Relaxed point defects in Cd4ZnSe5 (R3m)

Each is one defect in a periodic cell, named by the atoms that it adds and removes. Nearby atoms may have rearranged, and its site needn't be the most stable one. Unless it was free, the lattice is the bulk crystal's, which may come from another functional.

Cd in place of one Se atom (Cd29Se34Zn7, charge +3, atomic moments summing to 0.5 μB), relaxed in r2SCAN+rVV10:
70
Lattice="-8.4792 -7.3432 0 2.1198 -11.0148 0 0 -2.4477 17.4467" pbc="T T T"
Cd -0.02 -0.053 0.009
Cd -3.863 -14.891 0.112
Cd -6.35 -10.645 0.108
Cd -0.351 -7.516 0.108
Cd -6.352 -13.463 1.29
Se -4.242 -7.345 2.54
Se -6.361 -18.425 2.614
Se -2.067 -10.968 2.606
Se -2.186 -3.639 2.605
Se -4.279 -14.669 2.709
Se -6.353 -11.047 2.712
Se 0.031 -7.303 2.707
Cd -6.373 -16.072 3.712
Cd -4.092 -12.163 3.716
Cd -0.01 -12.24 3.659
Cd -2.223 -8.588 3.67
Cd -6.329 -8.453 3.674
Cd -4.166 -4.982 3.662
Cd -0.136 -4.794 3.714
Se -4.263 -4.891 6.249
Se -6.357 -15.916 6.287
Se -4.232 -12.234 6.29
Se 0 -12.232 6.255
Se -6.356 -8.583 6.258
Se -2.11 -8.547 6.256
Se -0.008 -4.896 6.285
Zn -4.238 -17.158 6.945
Zn -6.355 -13.468 6.933
Zn -2.1 -13.462 6.93
Zn -4.22 -9.783 6.937
Zn 0.002 -9.8 6.944
Zn -2.138 -6.106 6.934
Zn -0.012 -2.45 6.927
Se -2.088 -13.455 9.344
Se -4.235 -9.784 9.35
Se -2.157 -6.099 9.347
Se -0.003 -2.48 9.34
Se -4.253 -17.133 9.364
Se -6.36 -13.478 9.355
Se 0.003 -9.779 9.364
Cd -6.366 -18.404 10.222
Cd -4.201 -14.668 10.225
Cd -6.347 -11.024 10.234
Cd -2.118 -11.012 10.245
Cd -0.042 -7.319 10.229
Cd -4.254 -7.348 10.259
Cd -2.117 -3.673 10.299
Se -6.371 -18.443 12.882
Se -4.163 -14.664 12.886
Se -6.362 -10.976 12.87
Se -2.149 -11.044 12.879
Se -4.201 -7.358 12.891
Se -0.059 -7.299 12.891
Se -2.122 -3.675 12.927
Cd -6.354 -15.922 13.176
Cd -2.088 -15.962 13.813
Cd -4.29 -12.221 13.785
Cd -0.054 -12.247 13.801
Cd -2.113 -8.633 13.794
Cd -6.31 -8.542 13.793
Cd 0.033 -4.851 13.786
Se -4.21 -12.269 16.437
Se -6.433 -8.576 16.444
Se -2.147 -8.527 16.446
Se -0.014 -4.93 16.439
Se -2.112 -15.844 16.46
Se 0.055 -12.228 16.45
Cd -4.278 -9.798 17.341
Cd -2.077 -13.419 17.441
Cd -2.13 -6.099 17.439

Cd in place of one Se atom (Cd29Se34Zn7, charge -1, atomic moments summing to 0.5 μB), relaxed in r2SCAN+rVV10:
70
Lattice="-8.4792 -7.3432 0 2.1198 -11.0148 0 0 -2.4477 17.4467" pbc="T T T"
Cd -6.234 -13.745 1.281
Se -6.349 -18.343 2.602
Se -2.118 -11.02 2.577
Se -4.207 -7.369 2.605
Se 0.032 -7.395 2.623
Se -2.1 -3.675 2.582
Se -6.359 -10.998 2.736
Se -4.225 -14.746 2.755
Cd 0.011 -12.242 3.535
Cd -4.185 -12.265 3.646
Cd -2.104 -8.612 3.604
Cd -6.352 -8.509 3.605
Cd -0.033 -4.964 3.615
Cd -4.145 -4.946 3.602
Cd -6.378 -15.967 3.754
Se 0.002 -12.244 6.198
Se -4.226 -12.233 6.288
Se -6.35 -8.56 6.252
Se -2.129 -8.571 6.252
Se -4.222 -4.901 6.253
Se -0.01 -4.906 6.258
Se -6.368 -15.937 6.364
Zn -4.206 -17.146 6.95
Zn -6.359 -13.465 6.937
Zn -2.096 -13.467 6.93
Zn -0.028 -9.824 6.948
Zn 0.003 -2.46 6.895
Zn -4.235 -9.794 6.953
Zn -2.114 -6.129 6.956
Se 0.001 -2.483 9.32
Se -4.209 -17.145 9.374
Se -6.365 -13.462 9.369
Se -2.104 -13.465 9.366
Se -4.235 -9.796 9.393
Se -0.041 -9.812 9.377
Se -2.117 -6.135 9.389
Cd -6.361 -18.384 10.219
Cd -4.235 -14.689 10.296
Cd -6.363 -11.018 10.326
Cd 0.009 -7.361 10.338
Cd -2.11 -3.681 10.322
Cd -2.135 -11.044 10.386
Cd -4.228 -7.357 10.367
Se -6.347 -18.431 12.811
Se -4.281 -14.733 12.903
Se -6.362 -11.058 12.949
Se 0.046 -7.425 12.948
Se -2.082 -3.664 12.946
Se -2.135 -11.049 13.007
Se -4.261 -7.334 12.986
Cd -2.102 -15.86 13.887
Cd -4.256 -12.316 13.921
Cd 0.054 -12.231 13.945
Cd -6.397 -8.617 13.917
Cd -2.141 -8.561 13.93
Cd 0.004 -4.98 13.897
Cd -6.312 -16.046 14.058
Cd -4.756 -16.765 16.321
Cd 0.655 -9.085 16.401
Se -2.228 -15.766 16.52
Se -6.329 -8.435 16.544
Se -0.108 -4.86 16.536
Se -4.451 -12.385 16.559
Se 0.081 -11.867 16.559
Se -2.044 -8.664 16.56
Cd -6.372 -20.704 17.368
Cd -6.628 -13.734 17.43
Cd -2.058 -13.242 17.35
Cd -4.274 -9.859 17.383
Cd -2.295 -6.178 17.355

Zn in place of one Se atom (Cd28Se34Zn8, charge +2), loosely relaxed in r2SCAN+rVV10:
70
Lattice="-8.4792 -7.3432 0 2.1198 -11.0148 0 0 -2.4477 17.4467" pbc="T T T"
Se -6.357 -10.991 2.581
Se -2.138 -11.026 2.595
Se -4.216 -7.358 2.599
Se -2.117 -3.672 2.621
Se -6.367 -18.42 2.651
Se -4.174 -14.661 2.654
Se -0.052 -7.299 2.658
Cd -6.355 -15.91 3.103
Cd -0.057 -12.253 3.543
Cd -4.272 -12.199 3.541
Cd -6.309 -8.566 3.54
Cd -4.193 -4.947 3.545
Cd 0.029 -4.834 3.546
Cd -2.133 -8.62 3.555
Se -0.044 -12.292 6.196
Se -4.2 -12.211 6.196
Se -6.369 -8.629 6.197
Se -2.19 -8.553 6.21
Se -4.15 -4.903 6.201
Se -0.011 -4.82 6.202
Zn -6.346 -15.896 6.935
Zn -4.265 -9.8 6.934
Zn -2.129 -13.505 6.955
Zn -6.35 -12.926 7.045
Zn -0.485 -10.061 7.04
Zn -5.878 -6.396 7.028
Zn -2.054 -6.116 6.96
Zn -0.036 -2.407 6.971
Se -4.286 -17.103 9.332
Se 0.056 -9.754 9.338
Se -6.361 -13.506 9.354
Se -2.091 -13.42 9.36
Se -4.247 -9.794 9.354
Se -2.168 -6.116 9.365
Se 0.007 -2.492 9.371
Cd -6.355 -18.434 10.33
Cd -4.172 -14.648 10.33
Cd -2.107 -10.973 10.337
Cd -4.276 -7.36 10.345
Cd -0.065 -7.302 10.342
Cd -2.131 -3.678 10.344
Cd -6.34 -11.03 10.356
Se -6.358 -18.353 12.926
Se -4.25 -14.69 12.925
Se -2.099 -11.003 12.933
Se -4.262 -7.34 12.942
Se 0.006 -7.347 12.936
Se -2.127 -3.663 12.945
Se -6.362 -11.018 12.951
Cd -6.358 -15.918 13.889
Cd -2.127 -15.905 13.877
Cd -4.221 -12.24 13.852
Cd 0.014 -12.236 13.896
Cd -6.374 -8.574 13.9
Cd -2.128 -8.555 13.87
Cd -0.012 -4.9 13.875
Se -6.359 -15.931 16.516
Se -2.11 -15.903 16.497
Se -4.233 -12.239 16.474
Se 0.016 -12.223 16.523
Se -6.377 -8.561 16.527
Se -2.137 -8.558 16.492
Se -0.002 -4.912 16.494
Cd -4.213 -17.124 17.43
Cd -6.345 -13.471 17.382
Cd -2.115 -13.455 17.399
Cd -4.247 -9.802 17.402
Cd -0.029 -9.771 17.432
Cd -2.12 -6.122 17.429
Cd -0.004 -2.483 17.427

Zn in place of one Se atom (Cd28Se34Zn8, charge +4), relaxed in r2SCAN+rVV10:
70
Lattice="-8.4792 -7.3432 0 2.1198 -11.0148 0 0 -2.4477 17.4467" pbc="T T T"
Cd -4.173 -7.397 0.074
Cd -2.062 -3.616 0.14
Cd -2.269 -11.083 0.161
Cd -0.095 -0.13 0.22
Cd -3.71 -14.874 0.29
Cd -6.307 -10.464 0.301
Cd -0.518 -7.492 0.291
Se -4.312 -7.272 2.642
Se -4.297 -14.585 2.725
Se -2.043 -10.863 2.69
Se 0.033 -7.255 2.737
Se -2.191 -3.617 2.707
Se -6.348 -18.343 2.753
Se -6.34 -11.026 2.758
Cd -6.366 -15.91 3.694
Cd -0.005 -12.205 3.708
Cd -4.119 -12.123 3.683
Cd -6.348 -8.569 3.725
Cd -2.161 -8.41 3.686
Cd -4.303 -4.846 3.698
Cd -0.072 -4.79 3.686
Se -6.359 -15.886 6.291
Se -4.227 -12.212 6.275
Se 0.006 -12.201 6.305
Se -6.368 -8.536 6.317
Se -2.13 -8.535 6.277
Se -4.244 -4.87 6.289
Se 0.005 -4.875 6.278
Zn -4.23 -17.106 6.937
Zn -6.343 -13.443 6.903
Zn -2.107 -13.439 6.909
Zn -4.242 -9.772 6.907
Zn -0.007 -9.753 6.931
Zn -2.114 -6.095 6.898
Zn -0.004 -2.449 6.928
Se -6.353 -13.462 9.342
Se -2.084 -13.427 9.339
Se -4.238 -9.773 9.334
Se -2.14 -6.091 9.325
Se -4.217 -17.084 9.392
Se -0.01 -9.715 9.388
Se -0.007 -2.496 9.375
Cd -6.36 -18.376 9.933
Cd -4.198 -14.612 10.209
Cd -6.324 -11.021 10.198
Cd -2.122 -10.991 10.187
Cd -4.223 -7.348 10.202
Cd -0.027 -7.251 10.24
Cd -2.147 -3.682 10.258
Se -2.235 -10.993 12.839
Se -4.145 -14.696 12.883
Se -6.388 -11.057 12.851
Se -4.11 -7.323 12.851
Se -0.052 -7.31 12.915
Se -2.106 -3.769 12.902
Se -6.354 -18.497 12.999
Cd -6.349 -15.906 13.13
Cd -0.268 -12.369 13.639
Cd -6.075 -8.668 13.689
Cd -4.306 -12.269 13.779
Cd -2.099 -15.97 13.853
Cd -2.082 -8.633 13.853
Cd 0.032 -4.884 13.871
Zn -6.39 -18.848 15.352
Se -4.201 -12.222 16.43
Se 0.048 -12.153 16.423
Se -2.038 -15.846 16.48
Se -6.483 -8.514 16.451
Se -2.201 -8.465 16.48
Se 0.024 -4.911 16.497

Zn in place of one Se atom (Cd28Se34Zn8, charge -2), relaxed in r2SCAN+rVV10:
70
Lattice="-8.4792 -7.3432 0 2.1198 -11.0148 0 0 -2.4477 17.4467" pbc="T T T"
Cd -4.106 -14.119 0.16
Cd -6.464 -11.862 0.238
Se -0.029 -7.359 2.549
Se -6.341 -18.323 2.559
Se -2.098 -11.012 2.585
Se -4.219 -7.372 2.57
Se -2.042 -3.68 2.597
Se -4.145 -14.692 2.77
Se -6.33 -11.001 2.771
Cd -6.377 -15.871 3.513
Cd 0.037 -12.233 3.507
Cd -4.186 -12.224 3.64
Cd -2.1 -8.579 3.567
Cd -6.357 -8.51 3.558
Cd 0.037 -4.972 3.595
Cd -4.128 -4.945 3.551
Se -6.362 -15.909 6.195
Se 0.019 -12.238 6.179
Se -6.363 -8.564 6.221
Se -2.142 -8.57 6.231
Se -4.217 -4.893 6.216
Se -0.008 -4.936 6.24
Se -4.213 -12.236 6.29
Zn -4.225 -17.126 6.873
Zn -6.349 -13.478 6.921
Zn -2.076 -13.47 6.916
Zn -4.246 -9.791 6.94
Zn -0.004 -9.793 6.877
Zn -2.135 -6.128 6.926
Zn 0.007 -2.489 6.858
Se -4.241 -17.106 9.303
Se -0.038 -9.797 9.316
Se 0.007 -2.544 9.286
Se -6.348 -13.46 9.357
Se -2.065 -13.449 9.356
Se -4.251 -9.794 9.386
Se -2.173 -6.096 9.354
Cd -6.361 -18.424 10.103
Cd -0.031 -7.33 10.231
Cd -4.194 -14.662 10.302
Cd -4.279 -7.338 10.329
Cd -6.361 -11.026 10.386
Cd -2.131 -11.022 10.377
Cd -2.099 -3.671 10.403
Se -6.411 -18.559 12.685
Se -0.13 -7.297 12.833
Se -4.36 -14.742 12.888
Se -4.313 -7.322 12.941
Se -0.026 -14.69 13.017
Se -2.203 -11.065 13.002
Se -6.375 -10.991 13.004
Cd -6.595 -16.115 13.705
Cd -2.224 -15.885 13.927
Cd -2.182 -8.571 13.898
Cd -4.323 -12.351 13.997
Cd -0.007 -12.209 13.974
Cd -6.438 -8.508 13.992
Cd -0.005 -4.918 14.005
Zn -6.054 -16.336 16.079
Se -1.834 -15.679 16.519
Se -2.399 -8.59 16.508
Se -4.486 -12.521 16.623
Se 0.106 -11.825 16.576
Se -6.364 -8.282 16.602
Se 0.259 -4.922 16.611
Cd -6.356 -20.743 17.297
Cd -2.03 -13.168 17.349
Cd -4.511 -9.989 17.339
Cd 0.088 -9.058 17.295
Cd -1.959 -6.117 17.36

Zn in place of one Se atom (Cd28Se34Zn8, charge -4), loosely relaxed in r2SCAN+rVV10:
70
Lattice="-8.4792 -7.3432 0 2.1198 -11.0148 0 0 -2.4477 17.4467" pbc="T T T"
Se 0.021 -7.329 2.432
Se -6.359 -11.018 2.54
Se -6.343 -18.323 2.609
Se -4.207 -14.688 2.571
Se -2.132 -11.04 2.593
Se -4.227 -7.358 2.641
Se -2.068 -3.683 2.611
Cd -6.368 -15.835 3.515
Cd 0.015 -12.236 3.53
Cd -6.361 -8.611 3.534
Cd -2.034 -8.559 3.493
Cd 0.064 -4.958 3.544
Cd -4.228 -4.881 3.533
Cd -4.277 -12.263 3.559
Se -6.364 -15.909 6.188
Se -4.233 -12.243 6.226
Se 0.015 -12.234 6.2
Se -6.353 -8.575 6.203
Se -2.119 -8.576 6.184
Se -4.238 -4.896 6.214
Se 0 -4.913 6.204
Zn -4.241 -17.138 6.886
Zn -6.352 -13.476 6.914
Zn -2.102 -13.471 6.904
Zn -4.223 -9.801 6.894
Zn 0.004 -9.787 6.893
Zn -2.119 -6.136 6.881
Zn 0.015 -2.466 6.87
Se -4.285 -17.128 9.33
Se -4.234 -9.798 9.349
Se 0.012 -9.794 9.34
Se -2.123 -6.123 9.331
Se 0.002 -2.471 9.323
Se -6.347 -13.485 9.36
Se -2.141 -13.469 9.358
Cd -6.359 -11.035 10.327
Cd -2.099 -11.019 10.342
Cd -4.271 -7.329 10.28
Cd -2.126 -3.674 10.32
Cd -6.367 -18.409 10.387
Cd -4.24 -14.713 10.439
Cd -0.006 -7.348 10.364
Se -4.269 -7.311 12.899
Se -6.369 -18.165 12.987
Se -4.452 -14.782 13.049
Se 0.005 -14.652 12.951
Se -6.365 -11.004 12.952
Se -2.142 -11.007 12.967
Se 0.061 -7.391 12.971
Cd -2.191 -15.839 13.872
Cd -4.241 -12.311 13.929
Cd 0.054 -12.183 13.943
Cd -6.415 -8.533 13.906
Cd -2.132 -8.503 13.908
Cd -0.017 -4.948 13.938
Cd -6.497 -15.647 14.795
Zn -6.309 -18.006 16.014
Se -2.08 -16.096 16.478
Se -2.207 -8.612 16.524
Se -4.325 -12.382 16.553
Se -0.086 -12.178 16.591
Se -6.265 -8.454 16.552
Se 0.183 -4.881 16.56
Cd 0.364 -9.103 17.159
Cd -6.359 -14.121 17.26
Cd -2.14 -13.639 17.341
Cd -6.338 -20.771 17.367
Cd -4.648 -16.383 17.359
Cd -4.274 -9.949 17.416
Cd -1.983 -6.128 17.376

Zn in place of one Se atom (Cd28Se34Zn8, charge +1, atomic moments summing to 0.5 μB), relaxed in r2SCAN+rVV10:
70
Lattice="-8.4792 -7.3432 0 2.1198 -11.0148 0 0 -2.4477 17.4467" pbc="T T T"
Cd -4.231 -14.684 0.035
Cd -0.005 -7.339 0.049
Se -6.352 -10.993 2.6
Se -2.122 -11.01 2.629
Se -4.239 -7.344 2.609
Se -2.112 -3.673 2.619
Se -6.367 -18.434 2.654
Se -4.213 -14.675 2.695
Se -0.013 -7.323 2.71
Cd -6.35 -15.961 3.376
Cd -0.047 -12.266 3.605
Cd -4.259 -12.201 3.567
Cd -6.317 -8.574 3.604
Cd -2.149 -8.583 3.594
Cd -4.196 -4.923 3.579
Cd 0.028 -4.843 3.57
Zn -6.357 -16.515 6.225
Se -0.057 -12.253 6.24
Se -4.187 -12.177 6.22
Se -6.369 -8.621 6.239
Se -2.223 -8.507 6.232
Se -4.134 -4.879 6.218
Se -0.028 -4.796 6.222
Zn -4.013 -17.2 6.841
Zn -0.236 -9.809 6.866
Zn -2.109 -13.498 6.968
Zn -4.257 -9.755 6.956
Zn -2.092 -6.102 6.984
Zn -0.057 -2.379 6.951
Zn -6.352 -12.77 7.101
Se -4.249 -17.125 9.278
Se 0.013 -9.781 9.295
Se -6.363 -13.501 9.355
Se -2.106 -13.435 9.382
Se -4.252 -9.795 9.386
Se -2.147 -6.106 9.397
Se 0.014 -2.454 9.376
Cd -6.351 -18.355 10.282
Cd -4.193 -14.706 10.289
Cd -2.102 -10.981 10.323
Cd -0.046 -7.362 10.306
Cd -4.28 -7.346 10.323
Cd -2.112 -3.656 10.338
Cd -6.357 -11.037 10.361
Se -6.355 -18.365 12.906
Se -4.254 -14.708 12.91
Se -2.107 -11.019 12.941
Se 0.012 -7.358 12.926
Se -4.235 -7.349 12.944
Se -6.358 -11.02 12.967
Se -2.127 -3.672 12.956
Cd -6.359 -15.938 13.891
Cd -2.133 -15.916 13.882
Cd -4.224 -12.267 13.859
Cd 0.017 -12.238 13.894
Cd -6.36 -8.562 13.888
Cd -2.108 -8.575 13.886
Cd -0.008 -4.916 13.874
Se -6.361 -15.933 16.525
Se -2.127 -15.911 16.514
Se -4.232 -12.246 16.488
Se 0.008 -12.223 16.529
Se -6.368 -8.555 16.523
Se -2.113 -8.573 16.517
Se 0 -4.902 16.502
Cd -6.35 -13.473 17.408
Cd -2.114 -13.462 17.436
Cd -4.244 -9.803 17.417
Cd -2.121 -6.122 17.432
Cd 0.001 -2.464 17.439

Zn in place of one Se atom (Cd28Se34Zn8, charge +3, atomic moments summing to 0.5 μB), relaxed in r2SCAN+rVV10:
70
Lattice="-8.4792 -7.3432 0 2.1198 -11.0148 0 0 -2.4477 17.4467" pbc="T T T"
Cd -4.244 -7.3 0.021
Cd -2.153 -10.957 0.07
Cd -2.107 -3.615 0.104
Cd -0.066 -0.129 0.134
Cd -3.851 -14.788 0.152
Cd -0.468 -7.453 0.232
Cd -6.298 -10.505 0.271
Se -2.051 -10.904 2.642
Se -4.296 -7.299 2.614
Se -6.351 -18.37 2.697
Se -4.292 -14.62 2.655
Se -6.343 -11.036 2.743
Se 0.029 -7.275 2.707
Se -2.185 -3.636 2.686
Cd -6.359 -15.935 3.646
Cd -4.126 -12.17 3.634
Cd -2.153 -8.464 3.649
Cd -0.006 -12.219 3.684
Cd -6.347 -8.569 3.699
Cd -4.303 -4.873 3.658
Cd -0.07 -4.816 3.673
Se -4.227 -12.223 6.241
Se -6.361 -15.896 6.255
Se -0.012 -12.219 6.289
Se -6.362 -8.544 6.298
Se -2.126 -8.544 6.254
Se -4.243 -4.884 6.266
Se 0 -4.871 6.275
Zn -4.237 -17.113 6.933
Zn -6.345 -13.45 6.892
Zn -2.126 -13.46 6.929
Zn -4.232 -9.785 6.912
Zn -0.003 -9.772 6.922
Zn -2.113 -6.109 6.922
Zn -0.006 -2.43 6.934
Se -6.352 -13.466 9.33
Se -4.232 -9.783 9.34
Se -4.224 -17.11 9.377
Se -2.129 -13.469 9.365
Se -0.014 -9.758 9.368
Se -2.103 -6.126 9.355
Se -0.01 -2.447 9.376
Cd -6.36 -18.339 10.145
Cd -6.345 -11.019 10.198
Cd -2.124 -11.022 10.224
Cd -4.222 -7.347 10.229
Cd -2.134 -3.688 10.235
Cd -4.25 -14.668 10.281
Cd 0.021 -7.317 10.283
Se -6.365 -11.102 12.847
Se -6.352 -18.497 12.947
Se -4.241 -14.748 12.944
Se -2.163 -11.031 12.875
Se -4.185 -7.36 12.878
Se 0.035 -7.385 12.948
Se -2.11 -3.79 12.883
Cd -0.137 -12.38 13.68
Cd -6.203 -8.698 13.707
Cd -6.347 -15.955 13.795
Cd -2.119 -15.966 13.823
Cd -4.256 -12.289 13.777
Cd -2.091 -8.611 13.801
Cd 0.025 -4.932 13.834
Zn -6.355 -18.121 15.525
Se -4.205 -12.174 16.436
Se 0.13 -12.121 16.399
Se -6.519 -8.513 16.417
Se -2.196 -8.463 16.448
Se -2.054 -15.793 16.462
Se 0.023 -4.95 16.478

Zn in place of one Se atom (Cd28Se34Zn8, charge -1, atomic moments summing to 0.5 μB), relaxed in r2SCAN+rVV10:
70
Lattice="-8.4792 -7.3432 0 2.1198 -11.0148 0 0 -2.4477 17.4467" pbc="T T T"
Cd 0.093 -6.628 0.122
Cd -6.864 -11.531 0.178
Se -6.353 -18.328 2.587
Se -4.194 -14.695 2.601
Se -2.112 -11.002 2.583
Se -4.236 -7.36 2.604
Se -2.084 -3.678 2.597
Se -6.367 -10.987 2.732
Se -0.036 -7.352 2.704
Cd -4.219 -12.253 3.545
Cd 0.016 -12.232 3.522
Cd -6.34 -15.885 3.553
Cd -2.147 -8.595 3.619
Cd -6.367 -8.52 3.59
Cd -4.2 -4.905 3.553
Cd 0.006 -4.913 3.651
Se -6.356 -15.91 6.213
Se -4.233 -12.239 6.211
Se 0.017 -12.221 6.18
Se -6.362 -8.56 6.236
Se -4.231 -4.888 6.208
Se -2.14 -8.565 6.262
Se -0.015 -4.904 6.277
Zn -4.227 -17.13 6.893
Zn -6.352 -13.472 6.907
Zn -2.091 -13.447 6.866
Zn -4.247 -9.806 6.924
Zn -0.001 -9.787 6.906
Zn -2.136 -6.117 6.935
Zn 0.001 -2.455 6.891
Se -4.226 -17.136 9.323
Se -6.371 -13.473 9.34
Se -2.07 -13.425 9.302
Se -0.025 -9.787 9.346
Se 0.007 -2.49 9.318
Se -4.239 -9.801 9.368
Se -2.145 -6.097 9.373
Cd -6.363 -18.389 10.191
Cd -4.194 -14.664 10.192
Cd -6.354 -11.035 10.32
Cd -4.247 -7.353 10.325
Cd -0.026 -7.337 10.306
Cd -2.118 -3.649 10.346
Cd -2.125 -11.021 10.366
Se -6.346 -18.465 12.794
Se -4.171 -14.663 12.795
Se -6.342 -11.043 12.944
Se 0.012 -7.373 12.924
Se -4.219 -7.336 12.949
Se 0.033 -14.617 12.97
Se -2.163 -11.052 12.998
Cd -6.25 -16.001 13.723
Cd -2.102 -15.883 13.864
Cd -6.35 -8.579 13.886
Cd -2.098 -8.584 13.932
Cd 0.002 -4.927 13.898
Cd -4.279 -12.318 13.991
Cd 0.027 -12.162 13.993
Zn -6.116 -16.108 16.224
Se -1.971 -15.702 16.485
Se -6.314 -8.581 16.512
Se -0.022 -4.817 16.528
Se -4.537 -12.632 16.597
Se 0.057 -11.765 16.603
Se -2.335 -8.671 16.551
Cd -4.062 -17.067 17.369
Cd 2.033 -13.333 17.371
Cd -2.058 -13.197 17.373
Cd -4.402 -10.137 17.414
Cd -2.135 -6.169 17.375

One interstitial Cd atom (Cd65Se80Zn16, charge +2), relaxed in r2SCAN+rVV10:
161
Lattice="-16.9584 0 0 -8.4792 -14.6864 0 -8.4792 4.8955 17.4467" pbc="T T T"
Cd -19.043 -10.997 0.011
Cd -14.837 -11.014 0.018
Cd -10.63 -10.995 0.011
Cd -16.955 -7.345 0.018
Cd -12.719 -7.345 0.018
Cd -8.476 -7.313 0.01
Cd -4.235 -7.312 0.009
Cd -14.837 -3.71 0.011
Cd -10.568 -3.691 0.01
Cd -6.356 -3.673 0.022
Cd -2.143 -3.686 0.011
Cd -8.447 -0.017 0.012
Cd -4.264 -0.015 0.012
Cd -23.31 -13.465 1.707
Se -23.315 -10.978 2.641
Se -19.042 -10.996 2.635
Se -14.839 -11.011 2.644
Se -10.634 -10.991 2.635
Se -21.173 -7.352 2.639
Se -8.493 -7.355 2.64
Se -16.951 -7.347 2.644
Se -12.722 -7.345 2.644
Se -19.056 -3.683 2.641
Se -14.837 -3.713 2.635
Se -10.613 -3.688 2.641
Se -16.988 -0.015 2.642
Se -12.682 -0.024 2.646
Se -8.475 0.019 2.642
Se -4.236 0.022 2.641
Se -6.355 -3.672 2.651
Cd -16.935 -12.231 3.628
Cd -12.742 -12.228 3.629
Cd -19.055 -8.555 3.629
Cd -14.837 -8.569 3.609
Cd -10.619 -8.55 3.629
Cd -21.195 -4.895 3.612
Cd -16.959 -4.924 3.63
Cd -12.716 -4.922 3.629
Cd -8.472 -4.898 3.613
Cd -6.355 -1.227 3.613
Cd -25.557 -12.167 3.706
Cd -21.077 -12.173 3.708
Cd -23.311 -8.399 3.682
Cd -14.842 -1.364 3.709
Cd -19.224 -1.311 3.687
Cd -10.446 -1.316 3.686
Se -14.838 -8.567 6.242
Se -21.197 -4.895 6.244
Se -8.482 -4.897 6.244
Se -6.358 -1.22 6.245
Se -25.433 -12.24 6.297
Se -21.195 -12.242 6.299
Se -16.958 -12.236 6.255
Se -12.718 -12.237 6.255
Se -23.315 -8.573 6.28
Se -19.077 -8.567 6.255
Se -10.6 -8.567 6.255
Se -16.958 -4.896 6.256
Se -12.721 -4.897 6.255
Se -19.07 -1.221 6.283
Se -14.834 -1.224 6.3
Se -10.601 -1.222 6.282
Zn -25.45 -9.78 6.949
Zn -16.953 -9.788 6.921
Zn -12.724 -9.788 6.923
Zn -23.319 -6.104 6.945
Zn -19.082 -6.119 6.93
Zn -14.84 -6.128 6.922
Zn -10.6 -6.118 6.93
Zn -21.212 -2.455 6.946
Zn -8.462 -2.458 6.946
Zn -19.094 1.229 6.949
Zn -6.361 1.223 6.93
Zn -21.182 -9.783 6.956
Zn -16.957 -2.467 6.956
Zn -12.71 -2.469 6.955
Zn -14.833 1.22 6.96
Zn -10.577 1.226 6.955
Se -25.434 -9.791 9.373
Se -21.198 -9.792 9.378
Se -16.956 -9.791 9.356
Se -12.716 -9.791 9.358
Se -23.316 -6.118 9.369
Se -19.08 -6.117 9.36
Se -14.836 -6.119 9.357
Se -10.593 -6.116 9.36
Se -21.197 -2.447 9.369
Se -16.956 -2.445 9.379
Se -12.717 -2.445 9.377
Se -8.475 -2.448 9.37
Se -19.074 1.225 9.374
Se -14.837 1.225 9.38
Se -10.599 1.223 9.377
Se -6.357 1.22 9.36
Cd -27.56 -11.012 10.301
Cd -23.319 -11.013 10.319
Cd -19.072 -11.012 10.3
Cd -14.837 -11.019 10.274
Cd -25.436 -7.34 10.3
Cd -21.197 -7.34 10.3
Cd -16.96 -7.342 10.274
Cd -12.714 -7.342 10.274
Cd -23.315 -3.673 10.31
Cd -19.081 -3.674 10.3
Cd -14.838 -3.678 10.301
Cd -10.594 -3.674 10.301
Cd -21.199 -0.002 10.3
Cd -16.96 0 10.319
Cd -12.717 0 10.32
Cd -8.474 -0.002 10.301
Se -27.547 -11.019 12.931
Se -23.316 -11.014 12.943
Se -19.083 -11.019 12.93
Se -14.835 -11.046 12.926
Se -25.422 -7.334 12.927
Se -21.209 -7.334 12.926
Se -16.981 -7.328 12.926
Se -12.689 -7.327 12.926
Se -23.315 -3.671 12.933
Se -19.09 -3.665 12.927
Se -14.836 -3.662 12.93
Se -10.582 -3.663 12.927
Se -21.196 -0.016 12.927
Se -16.957 0 12.943
Se -12.717 0.001 12.945
Se -8.476 -0.015 12.927
Cd -14.835 -8.568 13.676
Cd -27.528 -8.574 13.843
Cd -19.104 -8.573 13.841
Cd -16.965 -4.869 13.842
Cd -12.708 -4.869 13.842
Cd -21.177 2.426 13.843
Cd -8.497 2.427 13.843
Cd -23.316 -8.57 13.882
Cd -25.431 -4.893 13.878
Cd -21.201 -4.894 13.877
Cd -23.317 -1.23 13.877
Cd -19.075 -1.224 13.881
Cd -14.838 -1.218 13.882
Cd -10.6 -1.222 13.881
Cd -16.951 2.444 13.883
Cd -12.723 2.445 13.883
Se -31.789 -8.569 16.49
Se -23.314 -8.559 16.513
Se -27.495 -8.533 16.485
Se -19.132 -8.529 16.482
Se -29.615 -4.863 16.483
Se -25.421 -4.887 16.507
Se -21.21 -4.887 16.507
Se -17.013 -4.863 16.483
Se -27.545 -1.226 16.512
Se -23.315 -1.239 16.507
Se -19.082 -1.23 16.512
Se -14.835 -1.219 16.513
Se -25.431 2.384 16.484
Se -21.195 2.379 16.484
Se -16.95 2.445 16.514
Se -12.719 2.446 16.514
Cd -14.835 -5.948 17.321
Cd -21.039 4.804 17.328
Cd -8.627 4.812 17.323
